Relaxed surfaces of La2Rh3Ge (R-3m)

Miller indices refer to the conventional cell with roughly a = 5.7 Å, c = 12.2 Å. A slab's termination, or an adsorbate's site, needn't be the most stable one. Unless it was free, the lattice is the bulk crystal's, which may come from another functional.

A (10-14) slab (10 Ge, 20 La and 30 Rh atoms), relaxed in r2SCAN with the first 16 atoms held:
60
Lattice="7.7339 0 0 0 11.4607 0 0 0 28.4857" pbc="T T F"
Ge 6.976 0 12.958
Rh 3.109 2.865 12.958
Ge 6.976 5.73 12.958
Rh 3.109 8.596 12.958
Rh 0.986 1.433 14.243
La 5.777 2.865 14.171
Rh 0.986 4.298 14.243
Rh 0.986 7.163 14.243
La 5.777 8.596 14.171
Rh 0.986 10.028 14.243
La 3.93 0 14.314
La 3.93 5.73 14.314
Rh 6.597 0 15.527
Ge 2.73 2.865 15.527
Rh 6.597 5.73 15.527
Ge 2.73 8.596 15.527
La 1.209 3.139 7.291
La 0 8.412 7.936
Ge 0.202 0.149 7.954
La 4.838 11.43 9.014
Rh 1.898 1.492 9.154
Rh 1.896 4.39 9.221
La 4.902 5.684 9.157
Rh 1.869 10.098 9.221
Rh 1.895 7.129 9.298
Rh 5.787 8.494 9.318
Rh 7.394 5.79 10.342
Ge 3.498 8.629 10.448
Rh 7.323 11.393 10.361
Ge 3.541 2.861 10.474
La 7.716 2.877 11.134
La 0.287 8.61 11.511
Rh 5.193 1.381 11.628
Rh 5.191 4.328 11.645
Rh 5.218 10.059 11.65
La 2.25 0.058 11.686
Rh 5.202 7.132 11.691
La 2.254 5.7 11.771
La 7.435 8.583 16.725
La 7.455 2.904 16.795
Rh 4.51 7.184 16.829
Rh 4.489 9.997 16.803
Rh 4.486 1.459 16.853
Rh 4.525 4.24 16.851
La 1.703 0.022 16.998
La 1.954 5.723 17.282
Ge 6.22 0.02 18.031
Ge 6.158 5.723 18.019
Rh 2.385 2.823 18.123
Rh 2.298 8.619 18.134
Rh 0.087 9.984 19.199
Rh 3.967 11.356 19.213
Rh 0.128 1.485 19.259
Rh 0.086 4.346 19.307
Rh 0.072 7.241 19.255
La 4.769 8.526 19.318
La 4.868 2.827 19.472
Ge 1.768 3.005 20.533
La 1.995 11.26 20.546
La 0.808 5.998 21.165

A (10-14) slab (5 Ge, 10 La and 15 Rh atoms), relaxed in r2SCAN with the first 12 atoms held:
30
Lattice="5.7304 0 0 0 7.7339 0 0 0 27.2726" pbc="T T F"
Ge 2.865 2.73 11.745
Rh 0 6.597 11.745
La 0 1.531 12.958
Rh 1.433 4.474 13.03
Rh 4.298 4.474 13.03
La 2.865 7.418 13.101
Rh 2.865 2.351 14.314
Ge 0 6.218 14.314
La 2.865 5.019 15.527
Rh 1.433 0.228 15.599
Rh 4.298 0.228 15.599
La 0 3.172 15.67
La 0 4.928 6.193
La 2.865 0.823 8.006
Rh 1.511 5.407 8.027
Rh 4.22 5.407 8.027
Rh 2.865 3.163 9.138
Ge 0 7.044 9.225
La 0 3.568 9.995
Rh 1.453 0.973 10.447
Rh 4.278 0.973 10.447
La 2.865 5.779 10.555
Ge 2.865 1.884 16.778
Rh 0 6.009 16.843
Rh 1.505 3.778 18.069
Rh 4.225 3.778 18.069
La 2.865 6.658 18.503
La 0 1.361 18.786
Rh 2.865 1.543 19.171
Ge 0 5.375 19.187

A (10-11) slab (6 Ge, 12 La and 18 Rh atoms), relaxed in r2SCAN:
36
Lattice="5.1939 0 0 -1.1284 9.5591 0 0 0 29.3998" pbc="T T F"
La 0.732 4.606 7.987
Rh 2.982 5.54 8.047
La 2.868 8.488 8.479
Ge 1.975 1.305 10.042
Rh 4.537 1.191 10.086
Rh 2.902 3.668 10.109
Rh -0.132 8.507 10.129
Rh 1.443 6.131 10.246
Ge 4.065 6.123 10.25
La 0.139 3.511 11.544
La 2.243 8.356 11.894
Rh 2.984 1.94 12.369
Rh -0.186 6.789 12.464
La 0.618 0.443 13.002
La 2.566 5.089 12.997
Ge 4.078 2.689 14.644
Rh 3.049 0.299 14.7
Rh 1.479 2.705 14.662
Rh -0.112 5.079 14.7
Rh 3.491 7.452 14.738
Ge 0.892 7.469 14.755
La 0.286 0.155 16.398
La 2.404 5.069 16.403
Rh -0.038 3.368 16.936
Rh 1.985 8.217 17.031
La 2.727 1.801 17.505
La -0.363 6.646 17.856
Ge 0.905 4.035 19.149
Rh 3.527 4.027 19.154
Rh -0.092 1.65 19.271
Rh 2.068 6.489 19.291
Rh 0.432 8.966 19.314
Ge 2.994 8.852 19.358
La 2.102 1.67 20.921
Rh 1.988 4.617 21.353
La 4.237 5.551 21.412

A (01-12) slab (8 Ge, 16 La and 24 Rh atoms), relaxed in r2SCAN:
48
Lattice="5.1939 0 0 0 11.4607 0 0 0 30.9423" pbc="T T F"
Ge 2.968 8.596 8.034
Rh 0.319 8.596 8.142
La 4.302 5.758 8.63
La 4.302 11.433 8.63
Rh 2.348 1.489 9.794
Rh 2.348 4.242 9.794
Rh 2.101 7.092 9.789
Rh 2.101 10.099 9.789
La 5.11 2.865 10.575
La 4.86 8.596 10.678
Ge 1.097 0.026 11.645
Ge 1.097 5.704 11.645
Rh 3.75 5.754 11.636
Rh 3.75 11.437 11.636
La 2.643 2.865 12.552
La 2.426 8.596 12.703
Rh 0.174 1.446 13.523
Rh 0.174 4.285 13.523
Rh 0.077 7.153 13.605
Rh 0.077 10.038 13.605
La 2.911 0.027 14.445
La 2.911 5.703 14.445
Rh 1.733 2.865 15.42
Ge 4.329 2.865 15.435
Rh 1.653 8.596 15.522
Ge 4.251 8.596 15.507
La 0.474 5.758 16.498
La 0.474 11.433 16.498
Rh 3.308 1.422 17.337
Rh 3.308 4.308 17.337
Rh 3.211 7.176 17.419
Rh 3.211 10.015 17.419
La 0.96 2.865 18.239
La 0.743 8.596 18.391
Rh 4.829 0.023 19.306
Rh 4.829 5.707 19.306
Ge 2.289 5.757 19.297
Ge 2.289 11.434 19.297
La 3.719 2.865 20.264
La 3.469 8.596 20.368
Rh 1.037 7.219 21.149
Rh 1.037 9.972 21.149
Rh 1.284 1.362 21.153
Rh 1.284 4.368 21.153
La 4.277 0.028 22.312
La 4.277 5.702 22.312
Rh 3.066 2.865 22.8
Ge 0.417 2.865 22.908

A (20-25) slab (12 Ge, 24 La and 36 Rh atoms), relaxed in r2SCAN:
72
Lattice="5.7304 0 0 0 23.0246 0 0 0 25.9956" pbc="T T F"
Ge 0 0.374 7.847
La 0 11.645 7.796
La 2.865 22.383 7.903
La 0 5.955 8.17
La 2.865 16.995 8.261
Rh 1.515 2.04 8.822
Rh 4.215 2.04 8.822
Rh 1.455 13.364 8.935
Rh 4.275 13.364 8.935
Rh 2.865 19.789 8.894
Rh 0 8.4 8.999
La 0 20.363 9.436
Ge 2.865 4.174 9.469
Ge 0 15.4 9.597
La 2.865 9.133 9.66
Rh 0 0.049 10.316
Rh 1.45 6.168 10.401
Rh 4.281 6.168 10.401
Rh 1.422 17.461 10.4
Rh 4.308 17.461 10.4
Rh 2.865 11.626 10.584
La 0 3.152 10.776
La 2.865 14.574 11.141
La 2.865 0.919 11.226
Ge 2.865 19.466 11.311
Ge 0 8.077 11.423
La 0 12.307 11.408
Rh 2.865 4.239 11.985
Rh 0 15.63 12.108
Rh 1.411 21.377 12.14
Rh 4.319 21.377 12.14
Rh 1.462 9.867 12.433
Rh 4.268 9.867 12.433
La 0 18.575 12.637
La 2.865 7.108 12.761
Ge 0 0.415 12.856
Ge 2.865 11.913 13.14
La 0 5.22 13.235
La 2.865 16.778 13.359
Rh 1.403 2.461 13.563
Rh 4.327 2.461 13.563
Rh 1.454 13.976 13.856
Rh 4.276 13.976 13.856
Rh 2.865 19.722 13.887
Rh 0 8.09 14.011
La 2.865 0.021 14.588
Ge 2.865 4.251 14.573
Ge 0 15.887 14.684
La 0 11.41 14.77
La 0 20.779 14.854
La 2.865 9.177 15.22
Rh 0 0.702 15.411
Rh 1.415 6.161 15.594
Rh 4.315 6.161 15.594
Rh 1.443 17.892 15.595
Rh 4.287 17.892 15.595
Rh 2.865 12.279 15.68
La 0 3.196 16.336
Ge 2.865 19.953 16.399
Ge 0 8.154 16.526
La 2.865 14.99 16.56
Rh 2.865 3.929 16.997
Rh 0 15.564 17.102
Rh 1.41 21.989 17.061
Rh 4.32 21.989 17.061
Rh 1.35 10.288 17.174
Rh 4.38 10.288 17.174
La 0 18.358 17.734
La 2.865 6.373 17.826
Ge 2.865 11.954 18.148
La 0 12.97 18.093
La 2.865 0.683 18.2

A (11-23) slab (10 Ge, 20 La and 30 Rh atoms), relaxed in r2SCAN:
60
Lattice="9.6255 0 0 2.1937 10.1535 0 0 0 27.2902" pbc="T T F"
Rh 3.225 5.544 8.216
La 1.875 2.56 8.524
La 8.26 4.315 8.587
La 9.123 9.058 8.655
La 3.129 7.937 8.78
Rh 9.568 1.294 9.024
Rh 5.039 3.673 9.12
Rh 10.335 5.852 9.104
Ge 5.651 6.188 9.1
Ge 4.678 1.116 9.151
Rh 6.292 8.798 9.183
Rh 6.898 1.68 10.104
Rh 7.876 6.686 10.194
La 2.052 0.072 11.021
La 2.975 5.056 10.962
Rh 10.711 9.762 11.041
Ge 10.145 7.316 11.237
Ge 9.054 2.251 11.344
Rh 5.299 7.217 11.347
Rh 4.157 2.167 11.352
Rh 9.428 4.721 11.446
La 6.284 4.203 11.536
La 7.472 9.311 11.689
Rh 2.765 7.763 12.319
Rh 1.602 2.667 12.492
La 6.611 1.458 13.446
La 7.645 6.369 13.45
Rh 9.839 8.478 13.539
Rh 3.351 0.778 13.645
Rh 4.448 5.855 13.645
Ge 5.001 8.382 13.638
Ge 3.895 3.328 13.652
La 0.091 0.098 13.844
Rh 8.682 3.232 13.751
La 1.251 5.342 13.84
Rh 7.294 9.044 14.798
Rh 6.131 3.948 14.971
La 1.424 2.399 15.601
Rh 9.094 6.989 15.844
La 2.612 7.507 15.754
Rh 3.596 4.493 15.943
Rh 4.739 9.544 15.938
Ge 9.468 9.459 15.946
Ge 8.376 4.394 16.054
Rh 7.81 1.948 16.249
La 4.65 1.484 16.269
La 5.921 6.655 16.328
Rh 10.645 5.024 17.096
Rh 11.624 10.03 17.186
Ge 2.024 0.441 18.139
Rh 2.604 2.912 18.107
Ge 3.245 5.522 18.19
Rh 8.186 5.858 18.186
Rh 3.857 8.038 18.17
Rh 6.759 0.263 18.266
La 5.766 3.773 18.51
La 9.398 2.653 18.635
La 10.262 7.395 18.703
La 7.021 9.15 18.766
Rh 5.671 6.167 19.075

A (01-12) slab (2 Ge, 4 La and 6 Rh atoms), relaxed in RPBE with the first 6 atoms held:
12
Lattice="5.2673 0 0 0 5.8032 0 0 0 22.3754" pbc="T T F"
Rh 4.232 1.451 9.759
Rh 4.232 4.352 9.759
La 1.801 0 10.677
Rh 0.563 2.902 11.698
Ge 3.197 2.902 11.698
La 4.593 0 12.718
Rh 2.499 0 8.011
Ge 5.227 0 8.003
La 1.703 2.902 8.531
Rh 2.134 1.382 13.573
Rh 2.134 4.421 13.573
La 0.308 2.902 14.65

A (01-12) slab (2 Ge, 4 La and 6 Rh atoms), relaxed in RPBE with the first 6 atoms held:
12
Lattice="5.2673 0 0 0 5.8032 0 0 0 22.3754" pbc="T T F"
La 0.308 2.902 6.475
Rh 2.134 1.382 7.553
Rh 2.134 4.421 7.553
La 4.593 0 8.407
Rh 0.563 2.902 9.427
Ge 3.197 2.902 9.427
La 1.813 0 10.452
Rh 4.356 1.505 11.329
Rh 4.356 4.298 11.329
La 1.861 2.902 12.608
Ge 0.02 0 13.082
Rh 2.589 0 13.082

A (01-12) slab with O added as an adsorbate (2 Ge, 4 La, 1 O and 6 Rh atoms), relaxed in RPBE with the first 6 atoms held:
13
Lattice="5.2673 0 0 0 5.8032 0 0 0 22.3754" pbc="T T F"
Rh 2.499 0 6.761
Ge 5.227 0 6.753
La 1.703 2.902 7.281
Rh 4.232 1.451 8.509
Rh 4.232 4.352 8.509
La 1.801 0 9.427
Ge 3.168 2.864 10.399
Rh 0.51 2.969 10.381
La 4.612 0.018 11.613
Rh 2.035 1.283 12.103
Rh 2.141 4.203 12.328
O 4.036 4.661 13.518
La 0.214 3.08 13.641

A (01-12) slab with O added as an adsorbate (2 Ge, 4 La, 1 O and 6 Rh atoms), relaxed in RPBE with the first 6 atoms held:
13
Lattice="5.2673 0 0 0 5.8032 0 0 0 22.3754" pbc="T T F"
Rh 2.499 0 6.761
Ge 5.227 0 6.753
La 1.703 2.902 7.281
Rh 4.232 1.451 8.509
Rh 4.232 4.352 8.509
La 1.801 0 9.427
Rh 0.586 2.902 10.255
Ge 3.263 2.902 10.388
Rh 2.077 1.374 12.026
Rh 2.077 4.43 12.026
La 4.552 0 12.159
La 1.733 2.902 14.471
O 5.022 2.902 14.749

A (01-12) slab with O added as an adsorbate (2 Ge, 4 La, 1 O and 6 Rh atoms), relaxed in RPBE with the first 6 atoms held:
13
Lattice="5.2673 0 0 0 5.8032 0 0 0 22.3754" pbc="T T F"
Rh 2.499 0 6.761
Ge 5.227 0 6.753
La 1.703 2.902 7.281
Rh 4.232 1.451 8.509
Rh 4.232 4.352 8.509
La 1.801 0 9.427
Rh 0.6 2.915 10.251
Ge 3.276 2.977 10.387
Rh 2.125 1.366 11.989
Rh 2.063 4.389 12.128
La 4.696 0.371 12.507
O 4.999 1.714 14.305
La 1.728 2.589 14.276

A (01-12) slab (2 Ge, 4 La and 6 Rh atoms), relaxed in RPBE with the first 6 atoms held:
12
Lattice="5.2673 0 0 0 5.8032 0 0 0 22.3754" pbc="T T F"
Rh 2.499 0 6.761
Ge 5.227 0 6.753
La 1.703 2.902 7.281
Rh 4.232 1.451 8.509
Rh 4.232 4.352 8.509
La 1.801 0 9.427
Rh 0.587 2.901 10.233
Ge 3.197 2.903 10.395
La 4.623 0.005 11.802
Rh 2.044 1.403 12.212
Rh 2.042 4.401 12.212
La 1.905 2.907 14.221

A (01-12) slab with OH added as an adsorbate (2 Ge, 1 H, 4 La, 1 O and 6 Rh atoms), relaxed in RPBE with the first 6 atoms held:
14
Lattice="5.2673 0 0 0 5.8032 0 0 0 22.3754" pbc="T T F"
Rh 2.499 0 6.761
Ge 5.227 0 6.753
La 1.703 2.902 7.281
Rh 4.232 1.451 8.509
Rh 4.232 4.352 8.509
La 1.801 0 9.427
Rh 0.51 2.899 10.343
Ge 3.178 2.882 10.408
La 4.63 5.758 11.683
Rh 2.104 1.432 12.231
Rh 2.063 4.408 12.161
La 0.462 2.91 13.657
O 4.604 4.952 14.079
H 3.634 5.038 14.222

A (01-12) slab with OH added as an adsorbate (2 Ge, 1 H, 4 La, 1 O and 6 Rh atoms), relaxed in RPBE with the first 6 atoms held:
14
Lattice="5.2673 0 0 0 5.8032 0 0 0 22.3754" pbc="T T F"
Rh 2.499 0 6.761
Ge 5.227 0 6.753
La 1.703 2.902 7.281
Rh 4.232 1.451 8.509
Rh 4.232 4.352 8.509
La 1.801 0 9.427
Rh 0.505 2.858 10.37
Ge 3.161 2.936 10.41
La 4.588 0.001 11.517
Rh 2.083 4.473 12.174
Rh 2.081 1.547 12.329
La 0.27 2.844 13.512
O 3.97 1.091 13.822
H 3.496 0.324 14.2

A (01-12) slab with OH added as an adsorbate (2 Ge, 1 H, 4 La, 1 O and 6 Rh atoms), relaxed in RPBE with the first 6 atoms held:
14
Lattice="5.2673 0 0 0 5.8032 0 0 0 22.3754" pbc="T T F"
Rh 2.499 0 6.761
Ge 5.227 0 6.753
La 1.703 2.902 7.281
Rh 4.232 1.451 8.509
Rh 4.232 4.352 8.509
La 1.801 0 9.427
Rh 0.573 2.901 10.287
Ge 3.196 2.902 10.426
La 4.571 5.802 11.522
Rh 2.101 1.381 12.191
Rh 2.1 4.423 12.19
La 0.617 2.9 13.957
O 1.178 2.901 16.014
H 1.609 2.903 16.88

A (01-12) slab with OH added as an adsorbate (2 Ge, 1 H, 4 La, 1 O and 6 Rh atoms), relaxed in RPBE with the first 6 atoms held:
14
Lattice="5.2673 0 0 0 5.8032 0 0 0 22.3754" pbc="T T F"
Rh 2.499 0 6.761
Ge 5.227 0 6.753
La 1.703 2.902 7.281
Rh 4.232 1.451 8.509
Rh 4.232 4.352 8.509
La 1.801 0 9.427
Rh 0.581 2.9 10.266
Ge 3.2 2.967 10.347
Rh 2.095 1.386 12.099
Rh 2.105 4.395 12.244
La 4.705 0.736 12.307
H 4.729 3.281 13.483
O 4.728 2.613 14.214
La 2.077 3.053 14.294

A (01-12) slab (2 Ge, 4 La and 6 Rh atoms), relaxed in RPBE with the first 6 atoms held:
12
Lattice="5.2673 0 0 0 5.8032 0 0 0 22.3754" pbc="T T F"
Rh 2.499 0 6.761
Ge 5.227 0 6.753
La 1.703 2.902 7.281
Rh 4.232 1.451 8.509
Rh 4.232 4.352 8.509
La 1.801 0 9.427
Rh 0.505 2.904 10.346
Ge 3.13 2.903 10.465
La 4.549 0 11.394
Rh 2.051 1.386 12.3
Rh 2.058 4.427 12.295
La 0.226 2.905 13.336
